Relaxed structures from a DFT study of the Σ61 (11 1 0)[001] symmetric tilt grain boundary in bcc Ta

They can include metastable forms and reference structures, such as a clean host or a free molecule. Learned potentials proposed many of the starting structures, and made any amorphous part.

One form of the boundary (Ta104), relaxed in r2SCAN:
104
Lattice="3.3048 0 0 -1.6524 18.2515 0 0 0 31.3506" pbc="T T T"
Ta 0.826 5.701 0.275
Ta 0.826 2.446 0.596
Ta -0.826 17.539 0.891
Ta -0.826 14.354 1.141
Ta -0.826 11.017 1.362
Ta 2.479 7.54 1.699
Ta 2.479 4.199 2.093
Ta 2.479 1.012 2.477
Ta 0.826 16.129 2.741
Ta 0.826 12.855 2.876
Ta 0.826 9.454 3.061
Ta 0.826 5.995 3.501
Ta 0.826 2.721 4.01
Ta -0.826 17.897 4.395
Ta -0.826 11.318 4.546
Ta -0.826 14.645 4.474
Ta 2.479 7.911 4.769
Ta 2.479 4.401 5.409
Ta 2.479 1.419 6.098
Ta 0.826 13.082 6.144
Ta 0.826 16.39 6.127
Ta 0.826 9.771 6.178
Ta 0.826 6.267 6.472
Ta 0.826 3.211 7.791
Ta 2.479 8.175 7.791
Ta -0.826 11.463 7.791
Ta -0.826 14.759 7.791
Ta -0.826 18.087 7.791
Ta 0.826 6.267 9.11
Ta 0.826 9.771 9.404
Ta 0.826 13.082 9.438
Ta 2.479 1.419 9.484
Ta 0.826 16.39 9.455
Ta 2.479 4.401 10.173
Ta 2.479 7.911 10.813
Ta -0.826 11.318 11.036
Ta -0.826 14.645 11.108
Ta -0.826 17.897 11.187
Ta 0.826 2.721 11.571
Ta 0.826 5.995 12.08
Ta 0.826 9.454 12.521
Ta 0.826 12.855 12.706
Ta 0.826 16.129 12.84
Ta 2.479 1.012 13.104
Ta 2.479 4.199 13.488
Ta 2.479 7.54 13.883
Ta -0.826 11.017 14.22
Ta -0.826 14.354 14.441
Ta -0.826 17.539 14.691
Ta 0.826 2.446 14.985
Ta 0.826 5.701 15.307
Ta 0.826 9.126 15.628
Ta 0.826 12.551 15.95
Ta 0.826 15.805 16.271
Ta 2.479 0.713 16.566
Ta 2.479 3.897 16.816
Ta 2.479 7.234 17.037
Ta -0.826 10.712 17.374
Ta -0.826 14.053 17.769
Ta -0.826 17.24 18.153
Ta 0.826 2.123 18.416
Ta 0.826 5.396 18.551
Ta 0.826 8.797 18.736
Ta 0.826 12.256 19.177
Ta 0.826 15.53 19.686
Ta 2.479 0.355 20.07
Ta 2.479 3.607 20.149
Ta 2.479 6.933 20.221
Ta -0.826 10.341 20.444
Ta -0.826 13.851 21.084
Ta 0.826 1.861 21.802
Ta 0.826 5.17 21.819
Ta -0.826 16.832 21.773
Ta 0.826 8.481 21.853
Ta 0.826 11.985 22.147
Ta 2.479 0.164 23.466
Ta 2.479 3.492 23.466
Ta 2.479 6.789 23.466
Ta -0.826 10.076 23.466
Ta 0.826 15.04 23.466
Ta 0.826 11.985 24.785
Ta 0.826 1.861 25.13
Ta 0.826 5.17 25.113
Ta 0.826 8.481 25.079
Ta -0.826 16.832 25.159
Ta -0.826 13.851 25.848
Ta -0.826 10.341 26.488
Ta 2.479 6.933 26.711
Ta 2.479 3.607 26.783
Ta 2.479 0.355 26.862
Ta 0.826 15.53 27.247
Ta 0.826 12.256 27.756
Ta 0.826 8.797 28.196
Ta 0.826 5.396 28.381
Ta 0.826 2.123 28.516
Ta -0.826 17.24 28.78
Ta -0.826 14.053 29.163
Ta -0.826 10.712 29.558
Ta 2.479 7.234 29.895
Ta 2.479 3.897 30.116
Ta 2.479 0.713 30.366
Ta 0.826 15.805 30.661
Ta 0.826 12.551 30.982
Ta 0.826 9.126 31.304

One form of the boundary (Ta100), relaxed in r2SCAN:
100
Lattice="3.3048 0 0 -1.6524 18.2515 0 0 0 30.1276" pbc="T T T"
Ta 0.826 15.731 0.05
Ta 0.826 12.464 0.344
Ta 0.826 9.126 0.773
Ta 0.826 5.787 1.201
Ta 0.826 2.521 1.495
Ta -0.826 17.55 1.654
Ta -0.826 14.281 1.814
Ta -0.826 10.904 2.161
Ta 2.479 7.563 2.625
Ta 2.479 4.306 3.048
Ta 2.479 1.115 3.286
Ta 0.826 16.104 3.373
Ta 0.826 12.761 3.542
Ta 0.826 9.342 4.006
Ta 0.826 6.042 4.54
Ta 0.826 2.92 4.927
Ta -0.826 14.601 5.047
Ta -0.826 17.903 4.999
Ta -0.826 11.228 5.269
Ta 2.479 7.721 5.924
Ta 2.479 4.715 6.609
Ta 2.479 1.416 6.65
Ta 0.826 13.066 6.685
Ta 0.826 16.358 6.661
Ta 0.826 9.583 6.982
Ta 0.826 3.127 8.305
Ta 0.826 6.509 8.305
Ta -0.826 11.479 8.305
Ta -0.826 14.749 8.305
Ta -0.826 18.038 8.305
Ta 0.826 9.583 9.627
Ta 0.826 13.066 9.924
Ta 0.826 16.358 9.948
Ta 2.479 1.416 9.959
Ta 2.479 4.715 10
Ta 2.479 7.721 10.685
Ta -0.826 11.228 11.34
Ta -0.826 14.601 11.562
Ta -0.826 17.903 11.61
Ta 0.826 2.92 11.682
Ta 0.826 6.042 12.069
Ta 0.826 9.342 12.603
Ta 0.826 12.761 13.067
Ta 0.826 16.104 13.236
Ta 2.479 1.115 13.323
Ta 2.479 4.306 13.561
Ta 2.479 7.563 13.984
Ta -0.826 10.904 14.448
Ta -0.826 14.281 14.795
Ta -0.826 17.55 14.955
Ta 0.826 2.521 15.114
Ta 0.826 5.787 15.408
Ta 0.826 9.126 15.836
Ta 0.826 12.464 16.265
Ta 0.826 15.731 16.559
Ta 2.479 0.701 16.718
Ta 2.479 3.971 16.878
Ta 2.479 7.347 17.225
Ta -0.826 10.688 17.689
Ta -0.826 13.945 18.112
Ta -0.826 17.136 18.35
Ta 0.826 2.147 18.437
Ta 0.826 5.49 18.606
Ta 0.826 8.91 19.069
Ta 0.826 12.209 19.604
Ta 0.826 15.332 19.991
Ta 2.479 0.348 20.063
Ta 2.479 3.651 20.111
Ta 2.479 7.024 20.333
Ta -0.826 10.53 20.988
Ta 0.826 1.893 21.724
Ta 0.826 5.185 21.749
Ta -0.826 13.536 21.673
Ta -0.826 16.835 21.714
Ta 0.826 8.668 22.046
Ta 2.479 0.213 23.368
Ta 2.479 3.502 23.368
Ta 2.479 6.773 23.368
Ta 0.826 11.743 23.368
Ta 0.826 15.124 23.368
Ta 0.826 8.668 24.691
Ta 0.826 1.893 25.012
Ta 0.826 5.185 24.988
Ta -0.826 16.835 25.023
Ta -0.826 13.536 25.063
Ta -0.826 10.53 25.749
Ta 2.479 7.024 26.403
Ta 2.479 3.651 26.626
Ta 2.479 0.348 26.674
Ta 0.826 15.332 26.745
Ta 0.826 12.209 27.132
Ta 0.826 8.91 27.667
Ta 0.826 5.49 28.131
Ta 0.826 2.147 28.299
Ta -0.826 17.136 28.387
Ta -0.826 13.945 28.625
Ta -0.826 10.688 29.048
Ta 2.479 7.347 29.512
Ta 2.479 3.971 29.859
Ta 2.479 0.701 30.019

One form of the boundary (Ta102), relaxed in r2SCAN:
102
Lattice="3.3048 0 0 -1.6524 18.2515 0 0 0 30.7351" pbc="T T T"
Ta 0.826 6.062 0.627
Ta 0.826 3.059 1.308
Ta -0.826 14.727 1.348
Ta -0.826 18.025 1.335
Ta -0.826 11.43 1.382
Ta 2.479 7.935 1.675
Ta 2.479 1.474 2.997
Ta 2.479 4.847 2.997
Ta 0.826 9.834 2.997
Ta 0.826 13.115 2.997
Ta 0.826 16.401 2.997
Ta 2.479 7.935 4.319
Ta -0.826 11.43 4.613
Ta -0.826 14.727 4.646
Ta 0.826 3.059 4.687
Ta -0.826 18.025 4.66
Ta 0.826 6.062 5.367
Ta 0.826 9.58 6.024
Ta 0.826 12.974 6.253
Ta 0.826 16.278 6.318
Ta 2.479 1.276 6.383
Ta 2.479 4.374 6.755
Ta 2.479 7.673 7.284
Ta -0.826 11.129 7.74
Ta -0.826 14.495 7.934
Ta -0.826 17.745 8.044
Ta 0.826 2.641 8.279
Ta 0.826 5.868 8.659
Ta 0.826 9.245 9.103
Ta 0.826 12.678 9.463
Ta 0.826 15.96 9.678
Ta 2.479 0.88 9.869
Ta 2.479 4.086 10.122
Ta 2.479 7.411 10.483
Ta -0.826 10.84 10.88
Ta -0.826 14.166 11.241
Ta -0.826 17.371 11.493
Ta 0.826 2.292 11.685
Ta 0.826 5.574 11.899
Ta 0.826 9.006 12.259
Ta 0.826 12.384 12.703
Ta 0.826 15.61 13.084
Ta 2.479 0.506 13.318
Ta 2.479 3.757 13.428
Ta 2.479 7.123 13.623
Ta -0.826 10.579 14.078
Ta -0.826 13.877 14.607
Ta 0.826 1.974 15.044
Ta -0.826 16.976 14.98
Ta 0.826 5.277 15.11
Ta 0.826 8.672 15.339
Ta 0.826 12.19 15.995
Ta 2.479 0.227 16.703
Ta 2.479 3.524 16.716
Ta 2.479 6.822 16.749
Ta 0.826 15.192 16.676
Ta -0.826 10.316 17.043
Ta 0.826 1.851 18.365
Ta 0.826 5.137 18.365
Ta 0.826 8.417 18.365
Ta -0.826 13.404 18.365
Ta -0.826 16.778 18.365
Ta -0.826 10.316 19.687
Ta 2.479 0.227 20.027
Ta 2.479 3.524 20.014
Ta 2.479 6.822 19.981
Ta 0.826 15.192 20.054
Ta 0.826 12.19 20.735
Ta 0.826 8.672 21.391
Ta 0.826 5.277 21.62
Ta 0.826 1.974 21.686
Ta -0.826 16.976 21.75
Ta -0.826 13.877 22.122
Ta -0.826 10.579 22.652
Ta 2.479 7.123 23.107
Ta 2.479 3.757 23.302
Ta 2.479 0.506 23.412
Ta 0.826 15.61 23.646
Ta 0.826 12.384 24.026
Ta 0.826 9.006 24.471
Ta 0.826 5.574 24.831
Ta 0.826 2.292 25.045
Ta -0.826 17.371 25.236
Ta -0.826 14.166 25.489
Ta -0.826 10.84 25.85
Ta 2.479 7.411 26.247
Ta 2.479 4.086 26.608
Ta 2.479 0.88 26.861
Ta 0.826 15.96 27.052
Ta 0.826 12.678 27.267
Ta 0.826 9.245 27.627
Ta 0.826 5.868 28.071
Ta 0.826 2.641 28.451
Ta -0.826 17.745 28.686
Ta -0.826 14.495 28.796
Ta -0.826 11.129 28.99
Ta 2.479 7.673 29.446
Ta 2.479 4.374 29.975
Ta 2.479 1.276 30.347
Ta 0.826 16.278 30.411
Ta 0.826 12.974 30.477
Ta 0.826 9.58 30.706

One form of the boundary (Ta206), relaxed in r2SCAN:
206
Lattice="6.6096 0 0 1.6524 18.2515 0 0 0 31.0161" pbc="T T T"
Ta 0.827 5.556 0.233
Ta 4.131 5.557 0.234
Ta 4.133 2.288 0.447
Ta 0.825 2.289 0.452
Ta 2.481 17.378 0.655
Ta 5.781 17.379 0.653
Ta 2.477 14.183 0.914
Ta 5.784 14.185 0.916
Ta 2.477 10.857 1.26
Ta 5.784 10.857 1.26
Ta 2.478 7.394 1.669
Ta 5.785 7.394 1.67
Ta 2.478 4.067 2.014
Ta 5.785 4.069 2.016
Ta 2.481 0.872 2.276
Ta 5.781 0.874 2.275
Ta 4.129 15.963 2.482
Ta 7.437 15.962 2.478
Ta 4.131 12.694 2.696
Ta 7.435 12.695 2.697
Ta 4.131 9.269 3.025
Ta 7.436 9.262 3.027
Ta 0.827 5.857 3.474
Ta 4.131 5.863 3.479
Ta 0.826 2.61 3.877
Ta 4.131 2.613 3.871
Ta 2.478 17.729 4.118
Ta 5.784 17.738 4.123
Ta 2.477 14.502 4.235
Ta 5.785 14.501 4.236
Ta 2.484 11.158 4.408
Ta 5.778 11.158 4.409
Ta 2.468 7.699 4.813
Ta 5.795 7.699 4.813
Ta 2.458 4.335 5.358
Ta 5.805 4.336 5.358
Ta 2.493 1.236 5.797
Ta 5.769 1.235 5.797
Ta 4.13 12.986 5.932
Ta 7.436 12.987 5.933
Ta 4.132 16.264 5.865
Ta 7.435 16.266 5.865
Ta 4.131 9.61 6.094
Ta 7.436 9.647 6.102
Ta 4.131 6.101 6.6
Ta 0.828 6.035 6.767
Ta 0.825 2.932 7.414
Ta 4.132 3.049 7.476
Ta 2.478 17.984 7.542
Ta 5.784 17.992 7.537
Ta 2.497 11.446 7.585
Ta 5.765 11.446 7.585
Ta 2.48 14.727 7.555
Ta 5.782 14.721 7.555
Ta 2.386 8.07 7.793
Ta 5.875 8.068 7.794
Ta 2.5 1.425 9.219
Ta 5.762 1.425 9.219
Ta 2.255 4.603 9.219
Ta 6.005 4.61 9.219
Ta 4.127 6.486 9.219
Ta 4.131 9.8 9.219
Ta 7.435 9.953 9.219
Ta 4.13 13.12 9.219
Ta 7.436 13.129 9.219
Ta 4.135 16.392 9.219
Ta 7.432 16.38 9.219
Ta 2.386 8.07 10.645
Ta 5.875 8.068 10.644
Ta 2.497 11.446 10.853
Ta 5.765 11.446 10.853
Ta 2.48 14.727 10.883
Ta 5.782 14.721 10.883
Ta 2.478 17.984 10.896
Ta 5.784 17.992 10.901
Ta 0.825 2.932 11.024
Ta 4.132 3.049 10.962
Ta 0.828 6.035 11.671
Ta 4.131 6.101 11.838
Ta 4.131 9.61 12.344
Ta 7.436 9.647 12.335
Ta 4.13 12.986 12.506
Ta 7.436 12.987 12.505
Ta 2.493 1.236 12.641
Ta 5.769 1.235 12.641
Ta 4.132 16.264 12.573
Ta 7.435 16.266 12.573
Ta 2.458 4.335 13.08
Ta 5.805 4.336 13.079
Ta 2.468 7.699 13.624
Ta 5.795 7.699 13.625
Ta 2.484 11.158 14.029
Ta 5.778 11.158 14.029
Ta 2.477 14.502 14.203
Ta 5.785 14.501 14.202
Ta 2.478 17.729 14.319
Ta 5.784 17.738 14.315
Ta 0.826 2.61 14.561
Ta 4.131 2.613 14.567
Ta 0.827 5.857 14.963
Ta 4.131 5.863 14.958
Ta 4.131 9.269 15.413
Ta 7.436 9.262 15.411
Ta 4.131 12.694 15.742
Ta 7.435 12.695 15.741
Ta 4.129 15.963 15.955
Ta 7.437 15.962 15.96
Ta 2.481 0.872 16.161
Ta 5.781 0.874 16.163
Ta 2.478 4.067 16.424
Ta 5.785 4.069 16.422
Ta 2.478 7.394 16.768
Ta 5.785 7.394 16.768
Ta 2.477 10.857 17.178
Ta 5.784 10.857 17.178
Ta 2.477 14.183 17.524
Ta 5.784 14.185 17.522
Ta 2.481 17.378 17.783
Ta 5.781 17.379 17.784
Ta 0.825 2.289 17.986
Ta 4.133 2.288 17.99
Ta 0.827 5.556 18.205
Ta 4.131 5.557 18.204
Ta 0.826 8.99 18.535
Ta 4.131 8.983 18.533
Ta 4.131 12.389 18.988
Ta 7.435 12.395 18.982
Ta 4.131 15.638 19.379
Ta 7.436 15.642 19.385
Ta 2.478 0.514 19.631
Ta 5.784 0.522 19.627
Ta 5.785 3.75 19.743
Ta 2.477 3.75 19.744
Ta 2.484 7.093 19.917
Ta 5.778 7.094 19.916
Ta 2.467 10.552 20.321
Ta 5.794 10.552 20.321
Ta 2.458 13.915 20.866
Ta 5.804 13.917 20.866
Ta 2.493 17.016 21.305
Ta 5.769 17.016 21.305
Ta 0.827 1.986 21.373
Ta 4.13 1.987 21.373
Ta 0.826 5.265 21.441
Ta 4.132 5.265 21.44
Ta 0.826 8.604 21.611
Ta 4.131 8.642 21.602
Ta 4.131 12.151 22.108
Ta 7.434 12.217 22.275
Ta 7.437 15.319 22.922
Ta 2.478 0.259 23.045
Ta 5.784 0.267 23.05
Ta 4.13 15.203 22.984
Ta 2.481 3.53 23.063
Ta 5.782 3.524 23.063
Ta 2.497 6.806 23.093
Ta 5.765 6.806 23.093
Ta 2.387 10.183 23.302
Ta 5.876 10.181 23.301
Ta 0.831 1.871 24.727
Ta 4.127 1.86 24.727
Ta 0.826 5.123 24.727
Ta 4.132 5.132 24.727
Ta 0.827 8.298 24.727
Ta 4.131 8.452 24.727
Ta 4.135 11.766 24.727
Ta 2.257 13.642 24.727
Ta 6.007 13.648 24.727
Ta 2.5 16.827 24.727
Ta 5.762 16.827 24.727
Ta 2.387 10.183 26.152
Ta 5.876 10.181 26.153
Ta 2.478 0.259 26.409
Ta 5.784 0.267 26.404
Ta 2.481 3.53 26.391
Ta 5.782 3.524 26.391
Ta 2.497 6.806 26.361
Ta 5.765 6.806 26.361
Ta 4.13 15.203 26.47
Ta 7.437 15.319 26.532
Ta 7.434 12.217 27.179
Ta 4.131 12.151 27.346
Ta 0.826 8.604 27.843
Ta 4.131 8.642 27.852
Ta 0.826 5.265 28.013
Ta 4.132 5.265 28.014
Ta 0.827 1.986 28.081
Ta 4.13 1.987 28.081
Ta 2.493 17.016 28.149
Ta 5.769 17.016 28.149
Ta 2.458 13.915 28.587
Ta 5.804 13.917 28.588
Ta 2.467 10.552 29.133
Ta 5.794 10.552 29.132
Ta 2.484 7.093 29.537
Ta 5.778 7.094 29.538
Ta 5.785 3.75 29.711
Ta 2.477 3.75 29.71
Ta 2.478 0.514 29.823
Ta 5.784 0.522 29.827
Ta 4.131 15.638 30.075
Ta 7.436 15.642 30.069
Ta 4.131 12.389 30.466
Ta 7.435 12.395 30.471
Ta 0.826 8.99 30.919
Ta 4.131 8.983 30.921

One form of the boundary (Ta198), relaxed in r2SCAN:
198
Lattice="6.6096 0 0 1.6524 18.2515 0 0 0 29.8002" pbc="T T T"
Ta 2.478 12.289 0.06
Ta 5.782 12.29 0.061
Ta 2.479 9.032 0.533
Ta 5.784 9.02 0.528
Ta 2.48 5.712 1.006
Ta 5.785 5.706 1.012
Ta 2.479 2.371 1.276
Ta 5.785 2.368 1.278
Ta 4.131 17.326 1.383
Ta 7.436 17.327 1.38
Ta 4.132 14.057 1.564
Ta 7.432 14.059 1.563
Ta 4.13 10.764 1.944
Ta 7.436 10.764 1.944
Ta 0.826 7.487 2.429
Ta 4.132 7.487 2.429
Ta 0.83 4.193 2.81
Ta 4.13 4.194 2.809
Ta 0.826 0.924 2.993
Ta 4.131 0.925 2.99
Ta 2.477 15.883 3.095
Ta 5.783 15.88 3.097
Ta 2.477 12.545 3.361
Ta 5.782 12.539 3.366
Ta 2.478 9.232 3.845
Ta 5.783 9.22 3.84
Ta 2.48 5.961 4.312
Ta 5.784 5.962 4.312
Ta 2.479 2.761 4.603
Ta 5.784 2.751 4.599
Ta 4.133 17.716 4.685
Ta 7.432 17.716 4.685
Ta 4.124 14.394 4.8
Ta 7.44 14.394 4.801
Ta 4.14 11.01 5.186
Ta 7.425 11.01 5.187
Ta 0.806 7.668 5.76
Ta 4.152 7.67 5.76
Ta 0.842 4.541 6.225
Ta 4.117 4.54 6.225
Ta 0.826 1.271 6.314
Ta 4.131 1.271 6.311
Ta 2.476 16.226 6.355
Ta 5.782 16.228 6.359
Ta 2.477 12.877 6.495
Ta 5.782 12.911 6.501
Ta 2.477 9.416 7
Ta 5.785 9.342 7.163
Ta 5.783 6.243 7.824
Ta 2.48 6.36 7.89
Ta 2.48 3.027 7.963
Ta 5.783 3.021 7.968
Ta 4.11 14.702 7.997
Ta 7.453 14.702 7.997
Ta 4.128 17.98 7.985
Ta 7.437 17.986 7.986
Ta 4.22 11.348 8.206
Ta 7.342 11.352 8.205
Ta 0.829 1.415 9.636
Ta 4.127 1.403 9.636
Ta 0.849 4.726 9.636
Ta 4.11 4.726 9.636
Ta 4.359 7.917 9.636
Ta 7.205 7.905 9.636
Ta 2.473 9.769 9.636
Ta 2.477 13.07 9.636
Ta 5.781 13.226 9.636
Ta 2.477 16.377 9.636
Ta 5.782 16.386 9.636
Ta 4.22 11.348 11.067
Ta 7.342 11.352 11.068
Ta 2.48 3.027 11.31
Ta 5.783 3.021 11.305
Ta 4.11 14.702 11.276
Ta 7.453 14.702 11.276
Ta 4.128 17.98 11.288
Ta 7.437 17.986 11.287
Ta 5.783 6.243 11.449
Ta 2.48 6.36 11.383
Ta 5.785 9.342 12.11
Ta 2.477 9.416 12.273
Ta 2.477 12.877 12.778
Ta 5.782 12.911 12.772
Ta 2.476 16.226 12.918
Ta 5.782 16.228 12.914
Ta 0.826 1.271 12.959
Ta 4.131 1.271 12.962
Ta 0.842 4.541 13.048
Ta 4.117 4.54 13.048
Ta 0.806 7.668 13.513
Ta 4.152 7.67 13.513
Ta 4.14 11.01 14.087
Ta 7.425 11.01 14.086
Ta 4.124 14.394 14.472
Ta 7.44 14.394 14.472
Ta 4.133 17.716 14.588
Ta 7.432 17.716 14.588
Ta 2.479 2.761 14.67
Ta 5.784 2.751 14.674
Ta 2.48 5.961 14.961
Ta 5.784 5.962 14.96
Ta 2.478 9.232 15.428
Ta 5.783 9.22 15.433
Ta 2.477 12.545 15.912
Ta 5.782 12.539 15.907
Ta 2.477 15.883 16.178
Ta 5.783 15.88 16.176
Ta 0.826 0.924 16.28
Ta 4.131 0.925 16.283
Ta 0.83 4.193 16.463
Ta 4.13 4.194 16.464
Ta 0.826 7.487 16.844
Ta 4.132 7.487 16.844
Ta 4.13 10.764 17.329
Ta 7.436 10.764 17.329
Ta 4.132 14.057 17.709
Ta 7.432 14.059 17.71
Ta 4.131 17.326 17.89
Ta 7.436 17.327 17.893
Ta 2.479 2.371 17.997
Ta 5.785 2.368 17.995
Ta 2.48 5.712 18.267
Ta 5.785 5.706 18.261
Ta 2.479 9.032 18.74
Ta 5.784 9.02 18.745
Ta 2.478 12.289 19.213
Ta 5.782 12.29 19.212
Ta 2.478 15.501 19.499
Ta 5.783 15.491 19.503
Ta 0.83 0.536 19.585
Ta 4.129 0.535 19.585
Ta 0.822 3.857 19.701
Ta 4.138 3.857 19.701
Ta 0.837 7.241 20.087
Ta 4.122 7.241 20.087
Ta 4.11 10.582 20.66
Ta 7.456 10.583 20.661
Ta 4.145 13.711 21.125
Ta 7.42 13.711 21.125
Ta 4.131 16.98 21.212
Ta 7.436 16.98 21.214
Ta 2.48 2.023 21.259
Ta 5.786 2.025 21.255
Ta 2.48 5.34 21.401
Ta 5.785 5.374 21.395
Ta 5.785 8.835 21.9
Ta 2.478 8.909 22.063
Ta 2.479 12.009 22.724
Ta 5.782 11.892 22.79
Ta 0.825 0.266 22.886
Ta 4.134 0.271 22.885
Ta 0.81 3.549 22.897
Ta 4.152 3.549 22.898
Ta 2.479 15.23 22.868
Ta 5.782 15.224 22.864
Ta 0.92 6.899 23.105
Ta 4.042 6.903 23.106
Ta 2.48 1.865 24.537
Ta 5.785 1.874 24.537
Ta 2.481 5.025 24.537
Ta 5.786 5.181 24.537
Ta 5.789 8.482 24.537
Ta 1.057 10.347 24.537
Ta 3.903 10.335 24.537
Ta 4.152 13.525 24.537
Ta 7.413 13.525 24.537
Ta 4.135 16.849 24.537
Ta 7.433 16.837 24.537
Ta 0.92 6.899 25.968
Ta 4.042 6.903 25.967
Ta 0.825 0.266 26.187
Ta 4.134 0.271 26.188
Ta 0.81 3.549 26.176
Ta 4.152 3.549 26.176
Ta 2.479 15.23 26.205
Ta 5.782 15.224 26.21
Ta 5.782 11.892 26.283
Ta 2.479 12.009 26.349
Ta 2.478 8.909 27.01
Ta 5.785 8.835 27.173
Ta 2.48 5.34 27.672
Ta 5.785 5.374 27.678
Ta 2.48 2.023 27.814
Ta 5.786 2.025 27.818
Ta 4.145 13.711 27.948
Ta 7.42 13.711 27.948
Ta 4.131 16.98 27.862
Ta 7.436 16.98 27.859
Ta 4.11 10.582 28.413
Ta 7.456 10.583 28.413
Ta 0.837 7.241 28.986
Ta 4.122 7.241 28.987
Ta 0.822 3.857 29.372
Ta 4.138 3.857 29.373
Ta 0.83 0.536 29.488
Ta 4.129 0.535 29.488
Ta 2.478 15.501 29.574
Ta 5.783 15.491 29.57

One form of the boundary (Ta104), relaxed in r2SCAN:
104
Lattice="3.3048 0 0 -1.6524 18.2515 0 0 0 31.3982" pbc="T T T"
Ta 0.495 16.129 0.015
Ta 0.472 12.815 0.118
Ta 0.467 9.484 0.271
Ta 0.467 6.171 0.658
Ta 0.486 2.903 1.209
Ta -1.138 17.924 1.574
Ta -1.144 14.634 1.712
Ta 2.138 11.311 1.801
Ta 2.093 7.993 2.053
Ta 2.074 4.659 2.606
Ta 2.148 1.434 3.116
Ta 0.543 16.42 3.326
Ta 0.529 13.113 3.394
Ta 0.464 9.823 3.51
Ta 0.341 6.504 3.875
Ta 0.41 3.226 4.586
Ta -1.104 18.16 4.933
Ta 2.198 11.555 5.049
Ta -1.067 14.862 5.027
Ta 2.017 8.276 5.247
Ta 1.801 5.351 5.858
Ta 2.136 1.65 6.472
Ta 0.653 13.212 6.649
Ta 0.635 16.526 6.676
Ta 0.552 9.919 6.753
Ta -0.089 7.248 7.54
Ta -0.029 4.001 7.574
Ta -0.872 11.504 8.307
Ta -0.899 14.776 8.32
Ta -0.953 18.061 8.362
Ta 1.379 2.461 9.155
Ta 1.43 5.766 9.251
Ta 1.262 9.171 9.396
Ta 0.911 12.956 9.947
Ta 0.853 16.205 10.072
Ta 2.799 0.844 10.69
Ta -0.343 4.138 10.86
Ta -0.356 7.456 10.924
Ta -0.503 10.833 11.221
Ta -0.663 14.328 11.677
Ta -0.591 17.409 12.152
Ta 1.204 2.43 12.425
Ta 1.256 5.723 12.525
Ta 1.209 9.038 12.692
Ta 1.122 12.37 13.063
Ta 1.083 15.645 13.583
Ta 2.794 0.657 13.953
Ta 2.855 3.933 14.128
Ta -0.445 7.255 14.242
Ta -0.478 10.566 14.494
Ta -0.511 13.853 14.969
Ta -0.518 17.113 15.447
Ta 1.158 2.122 15.714
Ta 1.181 5.437 15.817
Ta 1.186 8.767 15.97
Ta 1.186 12.08 16.357
Ta 1.166 15.349 16.908
Ta 2.79 0.328 17.273
Ta 2.796 3.618 17.411
Ta -0.486 6.941 17.5
Ta -0.441 10.258 17.752
Ta -0.422 13.592 18.306
Ta -0.496 16.817 18.815
Ta 1.11 1.831 19.025
Ta 1.123 5.139 19.093
Ta 1.188 8.428 19.209
Ta 1.312 11.747 19.574
Ta 1.242 15.025 20.285
Ta 2.756 0.092 20.632
Ta 2.72 3.39 20.726
Ta -0.545 6.697 20.749
Ta -0.365 9.975 20.946
Ta -0.148 12.901 21.558
Ta -0.484 16.601 22.171
Ta 0.999 5.039 22.349
Ta 1.017 1.726 22.376
Ta 1.1 8.332 22.452
Ta 1.741 11.004 23.239
Ta 1.682 14.25 23.273
Ta 2.551 3.475 24.019
Ta 2.524 6.748 24.006
Ta 2.606 0.191 24.061
Ta 0.273 15.791 24.854
Ta 0.223 12.485 24.95
Ta 0.391 9.081 25.095
Ta 0.741 5.296 25.646
Ta 0.799 2.046 25.772
Ta -1.147 17.408 26.389
Ta 2.008 10.796 26.623
Ta 1.996 14.113 26.559
Ta 2.155 7.419 26.92
Ta 2.315 3.923 27.376
Ta 2.243 0.843 27.851
Ta 0.449 15.821 28.124
Ta 0.396 12.529 28.224
Ta 0.444 9.213 28.391
Ta 0.53 5.882 28.762
Ta 0.57 2.606 29.282
Ta -1.141 17.594 29.652
Ta -1.202 14.319 29.827
Ta 2.097 10.997 29.941
Ta 2.13 7.686 30.193
Ta 2.164 4.398 30.668
Ta 2.17 1.139 31.146
